Relaxed structures from a DFT study of RhO(chd) adsorbed on Rh(111)

They can include metastable forms and reference structures, such as a clean host or a free molecule. Learned potentials proposed many of the starting structures, and made any amorphous part.

A slab (C6H8ORh65), relaxed in rev-vdW-DF2 with the first 32 atoms held:
80
Lattice="10.7803 0 0 -5.3901 9.336 0 0 0 25" pbc="T T F"
Rh 0 1.556 6
Rh 2.695 1.556 6
Rh 5.39 1.556 6
Rh 8.085 1.556 6
Rh -1.347 3.89 6
Rh 1.347 3.89 6
Rh 4.043 3.89 6
Rh 6.738 3.89 6
Rh -2.695 6.224 6
Rh 0 6.224 6
Rh 2.695 6.224 6
Rh 5.39 6.224 6
Rh -4.043 8.558 6
Rh -1.348 8.558 6
Rh 1.348 8.558 6
Rh 4.043 8.558 6
Rh 1.347 0.778 8.2
Rh 4.043 0.778 8.2
Rh 6.738 0.778 8.2
Rh 9.433 0.778 8.2
Rh 0 3.112 8.2
Rh 2.695 3.112 8.2
Rh 5.39 3.112 8.2
Rh 8.085 3.112 8.2
Rh -1.347 5.446 8.2
Rh 1.347 5.446 8.2
Rh 4.043 5.446 8.2
Rh 6.738 5.446 8.2
Rh -2.695 7.78 8.2
Rh 0 7.78 8.2
Rh 2.695 7.78 8.2
Rh 5.39 7.78 8.2
Rh 5.386 0.001 10.36
Rh 10.769 0.003 10.37
Rh 1.339 2.343 10.369
Rh 4.039 2.335 10.361
Rh 6.731 2.336 10.365
Rh 9.426 2.338 10.364
Rh -0.008 4.692 10.393
Rh 2.685 4.668 10.36
Rh 5.385 4.672 10.361
Rh 8.08 4.674 10.365
Rh -4.045 7.005 10.362
Rh -1.351 7.008 10.358
Rh 1.345 7.003 10.36
Rh 4.034 7.008 10.368
Rh -2.686 9.33 10.391
Rh 2.672 9.331 10.393
Rh -0.01 1.562 12.536
Rh 2.681 1.567 12.533
Rh 5.378 1.601 12.528
Rh 8.079 1.562 12.533
Rh -1.355 3.893 12.533
Rh 1.34 3.893 12.539
Rh 4.039 3.886 12.524
Rh 6.739 3.889 12.53
Rh -2.741 6.21 12.53
Rh 2.766 6.186 12.543
Rh 5.394 6.232 12.531
Rh -4.059 8.566 12.533
Rh 4.033 8.561 12.544
Rh -0.025 6.196 12.597
Rh -1.408 8.591 12.585
Rh 1.358 8.593 12.601
O 0.015 7.779 13.909
Rh 1.6 6.815 14.768
H 3.921 5.154 15.147
H 2.116 3.489 15.356
C 3.006 5.404 15.694
H 0.008 4.223 15.959
C 2.182 4.232 16.171
C 2.978 6.656 16.363
H 3.834 7.334 16.38
C 0.774 4.67 16.615
C 0.622 6.17 16.573
H -0.395 6.556 16.695
C 1.695 7.062 16.87
H 2.725 3.734 16.995
H 1.541 8.057 17.289
H 0.549 4.314 17.638

A slab (C6H8ORh65), relaxed in rev-vdW-DF2 with the first 32 atoms held:
80
Lattice="10.7803 0 0 -5.3901 9.336 0 0 0 25" pbc="T T F"
Rh 0 1.556 6
Rh 2.695 1.556 6
Rh 5.39 1.556 6
Rh 8.085 1.556 6
Rh -1.347 3.89 6
Rh 1.347 3.89 6
Rh 4.043 3.89 6
Rh 6.738 3.89 6
Rh -2.695 6.224 6
Rh 0 6.224 6
Rh 2.695 6.224 6
Rh 5.39 6.224 6
Rh -4.043 8.558 6
Rh -1.348 8.558 6
Rh 1.348 8.558 6
Rh 4.043 8.558 6
Rh 1.347 0.778 8.2
Rh 4.043 0.778 8.2
Rh 6.738 0.778 8.2
Rh 9.433 0.778 8.2
Rh 0 3.112 8.2
Rh 2.695 3.112 8.2
Rh 5.39 3.112 8.2
Rh 8.085 3.112 8.2
Rh -1.347 5.446 8.2
Rh 1.347 5.446 8.2
Rh 4.043 5.446 8.2
Rh 6.738 5.446 8.2
Rh -2.695 7.78 8.2
Rh 0 7.78 8.2
Rh 2.695 7.78 8.2
Rh 5.39 7.78 8.2
Rh 2.689 0.004 10.365
Rh 5.395 0 10.375
Rh 8.083 0 10.352
Rh 10.774 0.004 10.369
Rh 1.327 2.337 10.377
Rh 4.042 2.331 10.367
Rh 6.734 2.337 10.36
Rh 9.421 2.329 10.395
Rh -0.013 4.674 10.372
Rh 2.678 4.673 10.361
Rh 5.38 4.672 10.359
Rh 8.082 4.67 10.368
Rh -1.349 7.008 10.367
Rh 1.345 7.026 10.398
Rh 4.034 7.005 10.361
Rh 6.733 7.005 10.364
Rh 2.674 1.566 12.526
Rh 5.331 1.592 12.533
Rh -1.363 3.897 12.547
Rh 1.331 3.898 12.534
Rh 4.022 3.902 12.527
Rh 6.712 3.929 12.528
Rh -2.691 6.222 12.529
Rh 0 6.248 12.536
Rh 2.694 6.214 12.532
Rh 5.38 6.219 12.528
Rh 4.094 8.516 12.537
Rh -4.026 8.552 12.532
Rh -1.366 8.56 12.532
Rh -0.009 1.549 12.583
Rh 8.04 1.59 12.551
Rh 1.366 8.557 12.633
O 7.271 0.554 14.089
Rh 9.185 0.739 14.717
H -3.931 8.306 14.84
H 1.257 1.429 15.156
H 4.952 7.036 15.166
C 0.502 0.756 15.573
C -4.479 8.651 15.746
C 5.1 7.731 16.016
C 3.83 8.514 16.225
H 2.904 7.932 16.277
C -0.478 1.328 16.42
H -3.735 8.594 16.563
H -0.49 2.394 16.657
C 9.216 0.471 16.819
H 5.276 7.091 16.901
H 8.366 0.861 17.38

A slab (C6H8ORh65), relaxed in rev-vdW-DF2 with the first 32 atoms held:
80
Lattice="10.7803 0 0 -5.3901 9.336 0 0 0 25" pbc="T T F"
Rh 0 1.556 6
Rh 2.695 1.556 6
Rh 5.39 1.556 6
Rh 8.085 1.556 6
Rh -1.347 3.89 6
Rh 1.347 3.89 6
Rh 4.043 3.89 6
Rh 6.738 3.89 6
Rh -2.695 6.224 6
Rh 0 6.224 6
Rh 2.695 6.224 6
Rh 5.39 6.224 6
Rh -4.043 8.558 6
Rh -1.348 8.558 6
Rh 1.348 8.558 6
Rh 4.043 8.558 6
Rh 1.347 0.778 8.2
Rh 4.043 0.778 8.2
Rh 6.738 0.778 8.2
Rh 9.433 0.778 8.2
Rh 0 3.112 8.2
Rh 2.695 3.112 8.2
Rh 5.39 3.112 8.2
Rh 8.085 3.112 8.2
Rh -1.347 5.446 8.2
Rh 1.347 5.446 8.2
Rh 4.043 5.446 8.2
Rh 6.738 5.446 8.2
Rh -2.695 7.78 8.2
Rh 0 7.78 8.2
Rh 2.695 7.78 8.2
Rh 5.39 7.78 8.2
Rh 2.695 0.001 10.363
Rh 5.386 0.007 10.358
Rh 8.076 0.005 10.358
Rh 10.775 0.005 10.365
Rh 1.339 2.336 10.367
Rh 4.054 2.327 10.387
Rh 6.73 2.334 10.358
Rh 9.407 2.327 10.399
Rh -0.004 4.67 10.365
Rh 2.689 4.675 10.367
Rh 5.389 4.667 10.363
Rh 8.081 4.667 10.366
Rh -1.349 7.006 10.366
Rh 1.341 7.027 10.399
Rh 4.035 7.004 10.365
Rh 6.735 7.004 10.363
Rh 0.001 1.556 12.539
Rh 2.687 1.561 12.533
Rh -1.348 3.893 12.536
Rh 1.343 3.893 12.534
Rh 4.035 3.894 12.533
Rh 6.732 3.936 12.532
Rh -2.689 6.221 12.532
Rh -0.003 6.223 12.536
Rh 2.696 6.224 12.539
Rh 5.391 6.213 12.529
Rh -1.39 8.54 12.532
Rh 4.123 8.512 12.513
Rh -4.032 8.563 12.529
Rh 5.332 1.589 12.585
Rh 8.11 1.587 12.623
Rh 1.332 8.521 12.623
O 6.698 0.8 13.907
Rh 2.977 9.167 14.705
H 4.41 6.881 15.528
H -5.113 9.106 15.547
C 3.959 7.777 15.961
C 4.664 9.023 15.972
H 1.963 6.971 16.131
H 9.714 1.811 16.174
C 9.287 0.824 16.375
C 2.586 7.843 16.351
H 7.581 1.582 17.414
H 1.046 8.909 17.378
C 8.283 0.739 17.5
C 2.127 8.732 17.482
H 2.256 8.19 18.438
H 8.811 0.879 18.462

A slab (C6H8ORh65), relaxed in rev-vdW-DF2 with the first 32 atoms held:
80
Lattice="10.7803 0 0 -5.3901 9.336 0 0 0 25" pbc="T T F"
Rh 0 1.556 6
Rh 2.695 1.556 6
Rh 5.39 1.556 6
Rh 8.085 1.556 6
Rh -1.347 3.89 6
Rh 1.347 3.89 6
Rh 4.043 3.89 6
Rh 6.738 3.89 6
Rh -2.695 6.224 6
Rh 0 6.224 6
Rh 2.695 6.224 6
Rh 5.39 6.224 6
Rh -4.043 8.558 6
Rh -1.348 8.558 6
Rh 1.348 8.558 6
Rh 4.043 8.558 6
Rh 1.347 0.778 8.2
Rh 4.043 0.778 8.2
Rh 6.738 0.778 8.2
Rh 9.433 0.778 8.2
Rh 0 3.112 8.2
Rh 2.695 3.112 8.2
Rh 5.39 3.112 8.2
Rh 8.085 3.112 8.2
Rh -1.347 5.446 8.2
Rh 1.347 5.446 8.2
Rh 4.043 5.446 8.2
Rh 6.738 5.446 8.2
Rh -2.695 7.78 8.2
Rh 0 7.78 8.2
Rh 2.695 7.78 8.2
Rh 5.39 7.78 8.2
Rh 6.729 2.341 10.348
Rh 2.692 9.333 10.339
Rh 2.69 0.003 10.367
Rh 5.391 0.001 10.369
Rh 10.772 0.006 10.374
Rh 1.339 2.335 10.381
Rh 4.056 2.323 10.398
Rh 9.423 2.334 10.385
Rh -2.698 4.674 10.368
Rh -0.006 4.673 10.369
Rh 2.686 4.667 10.367
Rh 5.383 4.673 10.361
Rh -1.35 7.009 10.368
Rh 1.344 7.023 10.393
Rh 4.035 7.007 10.365
Rh 6.732 7.007 10.367
Rh 2.685 1.561 12.539
Rh 8.069 1.595 12.493
Rh -1.355 3.905 12.546
Rh 1.339 3.894 12.539
Rh 4.033 3.895 12.536
Rh 6.718 3.945 12.525
Rh -2.692 6.226 12.533
Rh 0.001 6.24 12.533
Rh 2.688 6.219 12.533
Rh 5.375 6.226 12.53
Rh -4.039 8.563 12.537
Rh -1.387 8.551 12.533
Rh -0.03 1.56 12.585
Rh 5.378 1.573 12.612
Rh 1.35 8.545 12.605
Rh 4.081 8.524 12.554
O 6.912 0.731 13.94
Rh 9.017 0.832 14.7
H -4.15 8.439 14.951
H 4.779 7.087 15.163
H 0.935 1.539 15.303
C 0.183 0.832 15.667
C -4.748 8.74 15.838
C 4.84 7.787 16.018
H 2.624 7.949 16.047
C 3.541 8.544 16.114
C 9.939 1.357 16.517
H -4.051 8.69 16.695
C 8.848 0.469 16.782
H -0.875 2.404 16.828
H 4.956 7.156 16.92
H 7.946 0.813 17.29

A slab (C6H8ORh65), relaxed in rev-vdW-DF2 with the first 32 atoms held:
80
Lattice="10.7803 0 0 -5.3901 9.336 0 0 0 25" pbc="T T F"
Rh 0 1.556 6
Rh 2.695 1.556 6
Rh 5.39 1.556 6
Rh 8.085 1.556 6
Rh -1.347 3.89 6
Rh 1.347 3.89 6
Rh 4.043 3.89 6
Rh 6.738 3.89 6
Rh -2.695 6.224 6
Rh 0 6.224 6
Rh 2.695 6.224 6
Rh 5.39 6.224 6
Rh -4.043 8.558 6
Rh -1.348 8.558 6
Rh 1.348 8.558 6
Rh 4.043 8.558 6
Rh 1.347 0.778 8.2
Rh 4.043 0.778 8.2
Rh 6.738 0.778 8.2
Rh 9.433 0.778 8.2
Rh 0 3.112 8.2
Rh 2.695 3.112 8.2
Rh 5.39 3.112 8.2
Rh 8.085 3.112 8.2
Rh -1.347 5.446 8.2
Rh 1.347 5.446 8.2
Rh 4.043 5.446 8.2
Rh 6.738 5.446 8.2
Rh -2.695 7.78 8.2
Rh 0 7.78 8.2
Rh 2.695 7.78 8.2
Rh 5.39 7.78 8.2
Rh 5.392 0.002 10.352
Rh 8.088 0.001 10.365
Rh -1.343 2.338 10.372
Rh 1.345 2.337 10.367
Rh 4.038 2.337 10.361
Rh 6.743 2.339 10.36
Rh -2.699 4.689 10.391
Rh -0.011 4.678 10.369
Rh 2.687 4.672 10.365
Rh 5.386 4.674 10.368
Rh -4.047 7.008 10.357
Rh -1.359 7.012 10.368
Rh 1.336 7.008 10.369
Rh 4.043 7 10.369
Rh -5.373 9.324 10.395
Rh -2.711 9.33 10.373
Rh 0.012 1.547 12.541
Rh 2.692 1.585 12.534
Rh 5.395 1.573 12.527
Rh 8.091 1.562 12.534
Rh -1.353 3.886 12.536
Rh 1.335 3.89 12.537
Rh 4.032 3.89 12.532
Rh 6.729 3.874 12.53
Rh 2.681 6.23 12.534
Rh 5.343 6.209 12.534
Rh 1.358 8.574 12.53
Rh 4.026 8.566 12.534
Rh -1.312 8.652 12.53
Rh -2.721 6.185 12.626
Rh 0.038 6.213 12.555
Rh -4.035 8.56 12.657
O -3.418 7.323 14.098
Rh -1.321 7.17 14.593
H 0.741 4.614 15.228
H 2.048 6.514 15.185
H 0.913 8.698 15.459
C 0.411 7.775 15.769
H -1.643 4.666 15.947
C 1.304 6.576 16.002
C 0.491 5.273 16.08
C -0.992 5.538 16.066
C -0.805 7.912 16.509
C -1.554 6.697 16.666
H -1.216 8.876 16.813
H 1.88 6.744 16.931
H 0.741 4.698 16.992
H -2.573 6.713 17.056
